Relaxed surfaces of GaCrO3 (R-3)

Miller indices refer to the conventional cell with roughly a = 5.0 Å, c = 13.5 Å. A slab's termination, or an adsorbate's site, needn't be the most stable one. Unless it was free, the lattice is the bulk crystal's, which may come from another functional.

A (01-12) slab (12 Cr, 12 Ga and 36 O atoms), relaxed in r2SCAN:
60
Lattice="4.9691 0 0 0 10.7163 0 0 0 23.7684" pbc="T T F"
O 1.698 0.441 7.197
O 0.761 3.1 7.183
O 1.698 5.799 7.197
O 0.761 8.458 7.183
Ga 0.121 1.304 7.601
Cr 2.365 4.049 7.611
Ga 0.121 6.662 7.601
Cr 2.365 9.407 7.611
O 3.469 2.462 8.161
O 3.998 5.168 8.154
O 3.469 7.82 8.161
O 3.998 10.526 8.154
Cr 4.964 3.59 8.912
Cr 4.964 8.948 8.912
Ga 2.515 1.021 8.97
Ga 2.515 6.379 8.97
O 0.776 1.783 9.418
O 1.732 4.432 9.375
O 0.776 7.141 9.418
O 1.732 9.79 9.375
O 3.253 0.875 10.741
O 3.253 6.233 10.741
O 4.203 3.565 10.774
O 4.203 8.923 10.774
Ga 2.493 4.322 11.128
Ga 2.493 9.68 11.128
Cr 4.966 1.76 11.206
Cr 4.966 7.119 11.206
O 0.978 0.176 11.863
O 1.507 2.879 11.905
O 0.978 5.534 11.863
O 1.507 8.237 11.905
Cr 2.488 1.294 12.562
Ga 4.961 4.09 12.64
Cr 2.488 6.652 12.562
Ga 4.961 9.448 12.64
O 4.201 2.179 13.027
O 3.251 4.847 12.994
O 4.201 7.537 13.027
O 3.251 10.205 12.994
O 1.709 1.271 14.35
O 0.752 3.981 14.394
O 1.709 6.63 14.35
O 0.752 9.339 14.394
Ga 4.939 2.033 14.798
Ga 4.939 7.391 14.798
Cr 2.489 4.822 14.857
Cr 2.489 10.18 14.857
O 3.985 0.592 15.608
O 3.455 3.244 15.615
O 3.985 5.95 15.608
O 3.455 8.602 15.615
Ga 2.364 1.75 16.167
Cr 0.119 4.363 16.157
Ga 2.364 7.109 16.167
Cr 0.119 9.721 16.157
O 0.786 2.613 16.571
O 1.724 5.312 16.585
O 0.786 7.971 16.571
O 1.724 10.67 16.585

A (0001) slab (8 Cr, 8 Ga and 24 O atoms), relaxed in r2SCAN:
40
Lattice="4.9691 0 0 -2.4845 4.3033 0 0 0 31.7478" pbc="T T F"
Ga 0 2.869 7.801
O 3.41 0.074 7.931
O 0.843 1.313 7.931
O 3.2 2.916 7.931
Cr 2.485 1.434 8.941
Cr 0 0 9.132
O 1.712 0.097 10.208
O 4.029 1.435 10.208
O 1.712 2.772 10.208
Ga 0 2.869 11.062
Ga 2.485 1.434 11.648
O 0.764 1.559 12.477
O -1.516 2.863 12.477
O 0.753 4.185 12.477
Cr 0 0 13.433
Cr 0 2.869 13.793
O -0.754 1.311 14.75
O 1.727 2.995 14.75
O -0.973 4.301 14.75
Ga 2.485 1.434 15.555
Ga 0 0 16.192
O 3.239 0.124 16.998
O 0.973 1.437 16.998
O 3.242 2.743 16.998
Cr 0 2.869 17.954
Cr 2.485 1.434 18.315
O -0.753 1.552 19.27
O 1.516 2.875 19.27
O -0.764 4.179 19.27
Ga 0 0 20.1
Ga 0 2.869 20.685
O 3.424 0 21.54
O 0.772 1.338 21.54
O -1.712 2.966 21.54
Cr 2.485 1.434 22.616
Cr 0 0 22.807
O 1.641 0.121 23.817
O 4.044 1.361 23.817
O 1.769 2.821 23.817
Ga 0 2.869 23.947

A (2-1-13) slab (20 Cr, 20 Ga and 60 O atoms), relaxed in r2SCAN:
100
Lattice="8.6067 0 0 -2.8689 10.3251 0 0 0 24.8644" pbc="T T F"
O 4.442 3.317 7.797
Ga 4.178 5.078 7.848
O 3.008 8.479 7.797
Ga 2.743 10.241 7.848
O 7.442 3.376 7.947
O 6.007 8.539 7.947
O 1.393 3.284 7.992
O -0.042 8.447 7.992
O 1.561 0.771 8.087
Cr 0.059 1.91 8.121
O 0.126 5.934 8.087
Cr -1.376 7.073 8.121
O 7.225 0.546 8.331
O 4.124 0.667 8.302
Cr 2.868 2.146 8.261
O 5.791 5.709 8.331
O 2.689 5.83 8.302
Cr 1.433 7.309 8.261
Ga 5.987 3.483 9.018
Ga 0.144 4.374 9.045
Ga 4.552 8.646 9.018
Ga -1.291 9.536 9.045
O -0.008 2.159 9.998
O -1.442 7.322 9.998
O 5.635 2.09 10.204
O 2.981 2.158 10.181
O 1.546 7.321 10.181
O 4.201 7.252 10.204
Cr 4.263 0.641 10.263
O 7.093 4.547 10.33
O 4.389 4.587 10.331
Cr 2.829 5.804 10.263
O 2.954 9.75 10.331
O 5.658 9.71 10.33
Cr 7.21 0.857 10.351
Cr 5.775 6.019 10.351
O 1.387 4.501 10.546
O -0.047 9.663 10.546
Ga 1.387 2.548 11.193
Ga -0.047 7.71 11.193
Ga 4.298 3.077 11.495
Ga 2.863 8.24 11.494
O 4.273 1.068 12.183
O 2.838 6.231 12.183
O 7.295 0.901 12.316
O 1.307 0.971 12.311
Cr 7.207 4.582 12.312
O -0.127 6.133 12.311
O 5.861 6.064 12.316
Cr 5.772 9.745 12.312
O 2.746 3.445 12.548
O 1.311 8.608 12.548
O 0.127 3.376 12.553
Cr 1.4 4.927 12.553
O -1.307 8.539 12.553
Cr -0.034 10.089 12.553
O 5.768 3.279 12.682
O 4.334 8.441 12.682
Ga 5.743 1.269 13.37
Ga 4.309 6.432 13.37
Ga 0.047 1.799 13.671
Ga -1.387 6.962 13.671
O -1.387 5.009 14.318
O -2.822 10.171 14.318
Cr 2.832 3.49 14.513
O 4.218 4.922 14.533
O 1.514 4.962 14.535
Cr 1.397 8.652 14.513
O 0.08 10.125 14.535
O 2.783 10.085 14.533
Cr 5.778 3.706 14.602
Cr 4.344 8.868 14.602
O 7.06 2.188 14.684
O 4.406 2.257 14.661
O 2.972 7.419 14.661
O 5.626 7.351 14.684
O 1.442 2.188 14.866
O 0.008 7.35 14.866
Ga 4.054 0.863 15.846
Ga -0.144 5.135 15.82
Ga 2.62 6.026 15.846
Ga -1.578 10.298 15.82
O 2.816 3.8 16.533
O 1.381 8.963 16.533
Cr 7.174 2.2 16.604
O 5.917 3.68 16.563
Cr 5.739 7.363 16.604
O 4.483 8.842 16.563
Cr 1.376 2.436 16.743
Cr -0.059 7.599 16.743
O -0.126 3.575 16.778
O -1.561 8.738 16.778
O 2.599 0.97 16.917
O 0.042 1.062 16.873
O 1.165 6.133 16.917
O -1.393 6.225 16.873
Ga 4.429 4.431 17.016
Ga 2.994 9.594 17.016
O 5.599 1.03 17.067
O 4.164 6.192 17.067

A (11-20) slab (20 Cr, 20 Ga and 60 O atoms), relaxed in r2SCAN:
100
Lattice="8.6067 0 0 -2.8689 9.0508 0 0 0 26.1608" pbc="T T F"
O 4.257 3.526 7.177
O -1.481 8.051 7.178
O 1.296 3.467 7.444
O 7.348 3.516 7.404
O 1.611 8.042 7.404
O 4.165 7.992 7.445
Cr 2.931 2.674 8.101
Ga 5.71 4.088 8.088
Cr 5.8 7.199 8.101
Ga -0.028 8.614 8.089
Ga 5.738 0.244 8.172
Cr 0.042 2.209 8.174
Ga 0 4.77 8.172
Cr 2.911 6.734 8.174
O 1.609 1.2 8.809
O 4.212 1.217 8.762
O -1.525 5.742 8.762
O 4.478 5.725 8.809
O 7.16 1.166 9.057
O 1.423 5.691 9.057
O 0.011 3.394 9.702
O 2.88 7.92 9.702
O 3.01 3.438 9.859
O 5.626 3.438 9.879
O -0.111 7.963 9.879
O 5.879 7.964 9.859
Ga 1.465 0.379 10.531
Ga 4.334 4.904 10.531
Cr 4.313 2.106 10.569
Cr 7.16 2.441 10.613
Ga 1.461 4.239 10.637
Cr -1.425 6.631 10.569
Cr 1.422 6.967 10.613
Ga 4.329 8.764 10.637
O -0.115 1.13 11.342
O 2.754 5.655 11.342
O 5.859 1.121 11.35
O 0.121 5.647 11.35
O 2.877 1.144 11.552
O 5.746 5.669 11.552
O 4.301 3.392 12.109
O -1.436 7.918 12.109
O 1.314 3.407 12.342
O 7.297 3.402 12.331
O 1.56 7.927 12.331
O 4.183 7.932 12.342
Ga 5.744 0.318 13.098
Cr -0.006 2.085 13.084
Cr 2.875 2.44 13.076
Ga 5.731 4.207 13.063
Ga 0.006 4.844 13.098
Cr 2.863 6.61 13.084
Cr 5.744 6.966 13.076
Ga -0.006 8.732 13.063
O 1.554 1.119 13.819
O 4.178 1.124 13.83
O -1.56 5.649 13.83
O 4.423 5.644 13.819
O 7.174 1.133 14.051
O 1.436 5.659 14.051
O -0.008 3.381 14.609
O 2.86 7.907 14.609
O 2.983 3.396 14.819
O 5.617 3.404 14.81
O -0.121 7.93 14.81
O 5.852 7.921 14.819
Ga 1.408 0.286 15.524
Cr 4.315 2.084 15.548
Ga 4.277 4.812 15.524
Cr -1.422 6.609 15.548
Cr 7.162 2.42 15.591
Ga 1.404 4.147 15.629
Cr 1.425 6.945 15.591
Ga 4.273 8.672 15.629
O -0.141 1.087 16.301
O 5.849 1.087 16.282
O 0.111 5.613 16.282
O 2.728 5.613 16.301
O 2.858 1.131 16.459
O 5.727 5.657 16.459
O 4.315 3.36 17.104
O -1.423 7.885 17.104
O 1.26 3.326 17.351
O 7.263 3.308 17.399
O 1.525 7.834 17.399
O 4.129 7.851 17.351
Cr 2.826 2.317 17.987
Ga 5.738 4.281 17.989
Cr 5.695 6.842 17.987
Ga 0 8.807 17.989
Ga 5.766 0.437 18.072
Cr -0.062 1.852 18.06
Ga 0.028 4.962 18.072
Cr 2.807 6.377 18.06
O 1.573 1.058 18.716
O 4.442 5.584 18.716
O 4.127 1.009 18.757
O -1.611 5.535 18.757
O 7.219 0.999 18.983
O 1.481 5.525 18.983

A (4-2-23) slab (20 Cr, 20 Ga and 60 O atoms), relaxed in r2SCAN:
100
Lattice="8.6067 0 0 1.4344 9.3856 0 0 0 26.3326" pbc="T T F"
O 1.254 0.552 7.132
O 6.93 0.578 7.418
O 4.363 0.676 7.437
Cr 7.101 8.563 7.792
Cr 9.939 8.903 7.838
O 8.594 7.441 7.986
Ga 4.09 6.518 8.065
Ga 2.684 0.773 8.168
O 5.726 7.241 8.316
O 2.586 7.371 8.256
O 4.455 4.797 8.402
Ga 5.707 1.585 8.538
O 7.505 4.776 8.538
O 1.434 4.685 8.573
Cr 8.71 3.37 9.042
Cr 2.968 3.721 9.144
Ga 8.819 6.082 9.197
O 1.696 2.204 9.346
O 4.307 2.356 9.47
Ga 6.029 5.207 9.516
O 7.176 2.188 9.632
O 7.127 9.228 9.602
O 1.513 9.228 9.747
O 4.152 9.164 9.787
Cr 2.775 7.771 10.183
Cr 5.721 7.996 10.217
O 4.34 6.602 10.53
O 7.046 6.56 10.519
Ga 7.16 0.38 10.723
O 1.359 6.516 10.722
O 8.654 4.051 10.801
Ga 1.477 1.029 10.854
O 3.016 4.137 10.991
O 5.658 4.153 11.024
Cr 4.349 2.683 11.376
Cr 7.202 2.983 11.475
O 5.873 1.526 11.836
O 8.511 1.53 11.829
Ga 1.401 4.757 11.875
O 2.888 1.508 12.035
Ga 4.31 5.369 12.011
O 2.823 8.597 11.961
O 5.84 8.484 12.121
O 8.459 8.494 12.124
Cr 7.161 7.007 12.454
Cr 1.393 7.379 12.58
O 2.728 5.93 12.937
O 8.712 5.888 12.97
Ga 4.301 9.114 13.062
O 4.311 3.529 13.178
O 5.73 5.856 13.154
Ga 5.74 0.272 13.27
O 1.329 3.497 13.363
O 7.313 3.456 13.396
Cr 8.649 2.007 13.752
Cr 2.88 2.379 13.879
O 1.582 0.892 14.208
O 4.201 0.902 14.212
Ga 5.731 4.016 14.322
O 7.154 7.878 14.298
O 7.218 0.789 14.372
Ga 8.64 4.628 14.458
O 1.53 7.855 14.503
O 4.168 7.859 14.497
Cr 2.839 6.403 14.858
Cr 5.692 6.702 14.957
O 4.383 5.232 15.309
O 7.025 5.249 15.341
O 1.387 5.335 15.532
Ga 8.565 8.356 15.479
O 8.682 2.87 15.611
Ga 2.881 9.006 15.609
O 2.995 2.826 15.814
O 5.701 2.784 15.803
Cr 4.321 1.39 16.116
Cr 7.266 1.614 16.15
O 5.889 0.222 16.546
O 8.529 0.158 16.585
O 2.914 0.158 16.731
O 2.865 7.197 16.7
Ga 4.012 4.179 16.817
O 5.735 7.03 16.862
O 8.345 7.182 16.987
Ga 1.223 3.304 17.136
Cr 7.074 5.664 17.189
Cr 1.332 6.016 17.291
O 2.536 4.61 17.794
O 8.607 4.701 17.76
Ga 4.334 7.801 17.795
O 5.586 4.588 17.931
O 4.315 2.145 18.017
O 7.455 2.014 18.076
Ga 7.358 8.613 18.165
O 1.447 1.945 18.347
Ga 5.951 2.868 18.267
Cr 0.102 0.483 18.494
Cr 2.941 0.822 18.54
O 5.678 8.709 18.896
O 3.111 8.807 18.914
O 8.787 8.834 19.201

A (20-25) slab (16 Cr, 16 Ga and 48 O atoms), relaxed in r2SCAN:
80
Lattice="4.9691 0 0 -2.4845 11.5481 0 0 0 28.2548" pbc="T T F"
O 1.559 6.685 7.017
O 1.541 0.774 7.858
Cr 0.258 5.762 7.93
O -1.748 9.591 7.869
Ga 2.499 7.864 7.978
O -0.732 7.264 8.489
O 3.896 4.447 8.62
Cr -2.38 11.476 8.566
O 4.191 1.606 8.804
Ga -0.179 9.247 8.796
O 0.77 10.73 9.287
Cr 2.474 1.02 9.414
Ga -0.054 3.113 9.52
O 1.484 8.143 9.536
O 1.039 5.467 9.595
O 1.749 2.852 9.995
Ga 2.685 4.707 10.108
O -1.534 11.534 10.324
Cr 0.071 7.017 10.356
O -0.762 8.848 10.607
O 3.311 6.313 10.996
O 4.016 3.564 11.151
Cr 2.491 8.16 11.264
Ga 0.019 10.514 11.271
O 3.234 0.826 11.38
Ga -0.011 0.274 11.947
Cr 2.475 2.57 11.944
O 1.721 9.866 11.855
O 0.997 7.113 12.055
O 1.725 4.384 12.188
O 0.755 1.882 12.642
Cr 0.009 3.719 12.88
Ga 2.488 5.95 12.92
O -0.985 10.703 12.87
O 3.248 7.926 13.077
O -0.743 5.437 13.524
O 3.44 2.693 13.683
Ga 0.005 7.364 13.683
Cr 2.485 9.656 13.681
O 1.725 11.5 13.888
O 0.759 8.974 14.368
Ga -0.005 1.562 14.572
O 1.529 6.233 14.572
Cr 0 10.818 14.574
O 0.743 3.489 14.731
O 1.721 1 15.178
Ga 2.481 2.976 15.335
Cr -0.009 5.207 15.375
O -1.5 9.772 15.385
O -0.755 7.044 15.613
O 3.245 4.542 16.067
O 3.972 1.813 16.201
Cr 2.495 6.356 16.311
Ga 0.01 8.652 16.308
O 0.764 10.608 16.4
O 1.735 8.1 16.875
Cr 2.478 0.766 16.991
Ga 2.466 9.959 16.984
O 0.953 5.362 17.104
O 1.658 2.613 17.259
O 0.762 0.078 17.648
Cr -0.071 1.909 17.899
O -0.951 8.94 17.931
Ga 2.284 4.219 18.147
O 3.22 6.074 18.26
O 3.485 0.782 18.719
O 3.93 3.459 18.66
Ga 0.054 5.813 18.735
Cr 2.495 7.906 18.841
O 1.715 9.744 18.968
O 0.778 7.32 19.451
Ga -2.305 11.227 19.459
O 1.073 4.479 19.635
Cr -0.105 8.998 19.69
O 0.732 1.662 19.766
Ga 2.471 1.061 20.277
Cr -0.257 3.164 20.324
O -1.541 8.152 20.397
O -0.736 10.883 20.387
O 3.41 2.241 21.238

A (11-23) slab (20 Cr, 20 Ga and 60 O atoms), relaxed in r2SCAN:
100
Lattice="8.6067 0 0 -2.8689 10.3251 0 0 0 25.0003" pbc="T T F"
Cr 5.962 0.477 7.496
Cr 4.528 5.639 7.496
O 5.836 2.246 7.808
O 4.401 7.409 7.808
O 0.178 2.376 7.923
O -1.256 7.539 7.923
O 2.76 2.368 8.025
O 1.325 7.531 8.025
Ga 1.49 3.813 8.122
Ga 0.055 8.976 8.122
O 4.316 0.022 8.159
O -0.02 4.915 8.161
O 2.882 5.184 8.159
O -1.455 10.078 8.161
Ga 7.308 3.448 8.331
O 5.897 4.883 8.302
Ga 5.874 8.61 8.331
O 4.462 10.045 8.302
Cr 1.431 1.427 9.143
Cr 4.263 1.846 9.076
Cr -0.003 6.589 9.143
Cr 2.828 7.008 9.076
O 1.496 3.341 10.071
O 0.062 8.504 10.071
O 7.062 3.446 10.222
O 4.408 3.457 10.204
Ga 5.779 5.073 10.223
O 2.974 8.62 10.204
O 5.627 8.609 10.222
Ga 4.344 10.236 10.223
O 3.02 0.946 10.374
O 5.61 0.957 10.394
O 1.586 6.109 10.374
O 4.175 6.12 10.394
O 0.032 1.084 10.586
Ga 2.882 4.544 10.564
O -1.402 6.246 10.586
Ga 1.447 9.707 10.564
Cr 0.025 2.938 11.309
Cr -1.409 8.1 11.309
Cr 5.728 2.636 11.466
Cr 4.294 7.799 11.466
O 5.752 4.517 12.212
O 4.317 9.68 12.212
Ga 2.844 1.107 12.299
Ga 1.409 6.27 12.299
O 0.135 4.636 12.366
O 2.751 4.671 12.435
O -1.3 9.798 12.366
O 1.317 9.834 12.435
O 7.29 2.123 12.565
O 1.3 2.159 12.634
O -0.135 7.322 12.634
O 5.856 7.286 12.565
Ga 0.025 0.525 12.702
Ga -1.409 5.687 12.702
O 4.289 2.277 12.789
O 2.855 7.44 12.789
Cr 4.313 4.158 13.534
Cr 2.878 9.321 13.534
Cr 1.409 3.857 13.691
Cr -0.025 9.019 13.691
O 2.837 0.548 14.414
Ga 7.16 2.25 14.436
O 1.402 5.711 14.414
Ga 5.725 7.413 14.436
O -0.152 0.686 14.626
O 5.866 0.675 14.607
O -1.586 5.848 14.626
O 4.431 5.837 14.607
Ga 4.262 1.721 14.778
O 2.979 3.348 14.779
O 5.633 3.337 14.796
Ga 2.828 6.884 14.778
O 1.545 8.511 14.779
O 4.198 8.5 14.796
O -0.062 3.454 14.929
O -1.496 8.616 14.929
Cr 1.438 0.205 15.858
Cr 5.778 4.949 15.925
Cr 0.003 5.368 15.858
Cr 4.344 10.111 15.925
O 4.144 1.912 16.698
Ga 2.733 3.347 16.669
O 2.71 7.074 16.698
Ga 1.298 8.509 16.669
O 7.159 1.61 16.841
O 1.455 1.879 16.839
O 5.725 6.773 16.841
O 0.02 7.042 16.839
Ga -0.055 2.981 16.878
Ga -1.49 8.144 16.878
O 7.281 4.426 16.975
O 5.847 9.589 16.975
O 1.256 4.418 17.077
O -0.178 9.581 17.077
O 4.205 4.549 17.193
O 2.771 9.711 17.193
Cr 5.513 1.155 17.504
Cr 4.079 6.318 17.504

A (10-14) slab (16 Cr, 16 Ga and 48 O atoms), relaxed in r2SCAN:
80
Lattice="4.9691 0 0 0 14.6152 0 0 0 24.9481" pbc="T T F"
O 1.568 1.478 7.241
O 1.568 8.785 7.241
O 0.66 6.06 7.874
O 0.66 13.368 7.874
O 4.241 2.667 7.952
O 4.241 9.974 7.952
Cr 0.107 0.846 8.091
Cr 0.107 8.154 8.091
Ga 0.055 4.276 8.395
Ga 0.055 11.583 8.395
Cr 2.535 2.067 8.685
Cr 2.535 9.374 8.685
Ga 2.272 5.945 8.793
Ga 2.272 13.252 8.793
O 1.828 3.947 8.924
O 1.828 11.255 8.924
O 3.261 0.206 8.955
O 3.261 7.514 8.955
O 0.979 1.265 9.785
O 3.981 4.959 9.808
O 0.979 8.572 9.785
O 3.981 12.267 9.808
O 3.263 2.295 10.646
O 3.263 9.603 10.646
O 1.726 5.984 10.663
O 1.726 13.292 10.663
Cr 2.513 4.103 10.828
Cr 2.513 11.411 10.828
Ga 2.514 0.44 10.937
Ga 2.514 7.747 10.937
Ga 0.021 1.902 11.317
Ga 0.021 9.209 11.317
Cr 4.959 5.468 11.461
Cr 4.959 12.776 11.461
O 0.764 3.629 11.628
O 0.764 10.936 11.628
O 4.22 7.288 11.659
O 4.22 14.595 11.659
O 1.51 1.028 12.462
O 3.459 4.63 12.486
O 1.51 8.335 12.462
O 3.459 11.938 12.486
O 4.205 2.029 13.321
O 0.749 5.678 13.289
O 4.205 9.337 13.321
O 0.749 12.986 13.289
Cr 0.01 0.19 13.487
Cr 0.01 7.497 13.487
Ga 4.948 3.756 13.631
Ga 4.948 11.064 13.631
Ga 2.455 5.218 14.011
Ga 2.455 12.526 14.011
Cr 2.456 1.555 14.121
Cr 2.456 8.862 14.121
O 1.706 3.363 14.302
O 3.243 6.982 14.285
O 1.706 10.671 14.302
O 3.243 14.289 14.285
O 0.988 0.699 15.14
O 0.988 8.006 15.14
O 3.991 4.393 15.163
O 3.991 11.701 15.163
O 3.141 1.711 16.024
O 1.708 5.452 15.993
O 3.141 9.018 16.024
O 1.708 12.76 15.993
Ga 2.697 7.021 16.155
Ga 2.697 14.329 16.155
Cr 2.434 3.592 16.263
Cr 2.434 10.899 16.263
Ga 4.914 1.382 16.553
Ga 4.914 8.69 16.553
Cr 4.862 4.812 16.857
Cr 4.862 12.12 16.857
O 0.728 2.992 16.996
O 0.728 10.299 16.996
O 4.309 6.906 17.074
O 4.309 14.213 17.074
O 3.401 4.181 17.707
O 3.401 11.488 17.707

A (22-43) slab (20 Cr, 20 Ga and 60 O atoms), relaxed in r2SCAN:
100
Lattice="8.6067 0 0 1.4344 9.3856 0 0 0 26.3392" pbc="T T F"
O 8.621 4.004 7.188
O 3.092 3.783 7.373
O 5.653 3.832 7.415
Cr 7.388 7.086 7.592
Ga 4.345 5.244 7.757
Ga 1.536 4.753 7.905
O 2.818 6.254 8.073
Cr 7.317 3.304 8.249
O 5.74 6.503 8.214
O 8.801 6.403 8.323
O 7.193 8.764 8.283
Cr 4.372 2.798 8.449
O 1.582 8.977 8.476
O 4.152 8.843 8.556
Ga 1.468 0.89 9.012
Ga 7.195 0.364 9.102
O 5.966 1.92 9.293
O 8.559 2.047 9.28
Cr 2.837 7.693 9.429
Cr 5.673 8.121 9.458
O 2.896 2.028 9.583
O 4.378 4.334 9.618
O 1.347 4.442 9.799
O 7.294 4.446 9.782
Ga 8.647 6.006 10.167
Ga 5.762 5.444 10.339
O 4.425 6.958 10.53
O 7.032 6.983 10.571
Cr 2.882 3.668 10.741
Cr 8.631 3.339 10.793
O 1.463 7.052 10.806
O 2.886 9.349 10.776
O 4.444 0.056 10.918
O 7.058 0.049 10.955
Ga 5.767 1.648 11.226
Ga 2.89 1.009 11.478
O 1.568 2.599 11.792
O 4.205 2.598 11.796
Cr 1.449 8.686 11.922
O 7.186 2.665 11.98
O 8.617 4.998 11.957
Cr 7.164 8.362 12.01
O 3.009 5.064 12.143
O 5.617 5.081 12.179
Ga 4.298 6.677 12.457
Ga 1.453 6.043 12.667
O 2.743 7.616 13.008
O 8.721 7.615 12.986
O 5.745 0.617 13.148
Cr 7.176 4.314 13.124
Cr 4.3 3.996 13.215
O 5.731 7.693 13.192
O 0.126 0.694 13.331
O 2.755 0.695 13.353
Ga 1.416 2.266 13.672
Ga 7.178 1.633 13.882
O 5.859 3.229 14.16
O 8.467 3.246 14.196
Cr 5.746 9.334 14.33
O 2.859 3.312 14.382
O 4.29 5.645 14.36
Cr 2.854 9.009 14.417
O 1.301 5.711 14.547
O 7.271 5.712 14.543
Ga 8.585 7.301 14.861
Ga 5.709 6.662 15.114
O 4.418 8.261 15.384
O 7.032 8.254 15.421
O 1.406 1.258 15.533
Cr 2.845 4.971 15.547
Cr 8.593 4.642 15.598
O 1.417 8.346 15.563
O 4.444 1.327 15.768
O 7.051 1.351 15.809
Ga 5.714 2.866 16.001
Ga 2.828 2.303 16.172
O 1.522 3.868 16.54
O 4.181 3.864 16.558
O 7.098 3.976 16.721
O 8.58 6.282 16.756
Cr 5.802 0.189 16.881
Cr 8.639 0.617 16.911
O 5.51 6.39 17.047
O 2.917 6.262 17.06
Ga 4.282 7.947 17.238
Ga 1.401 7.419 17.327
O 8.758 8.852 17.783
Cr 7.104 5.512 17.89
O 2.721 8.719 17.863
O 2.673 1.906 18.015
O 5.736 1.808 18.125
Cr 4.16 5.005 18.09
O 5.718 8.933 18.057
O 8.657 2.056 18.266
Ga 1.334 3.556 18.434
Ga 7.131 3.066 18.583
Cr 4.087 1.225 18.747
O 5.823 4.478 18.924
O 8.385 4.527 18.966
O 2.856 4.303 19.151
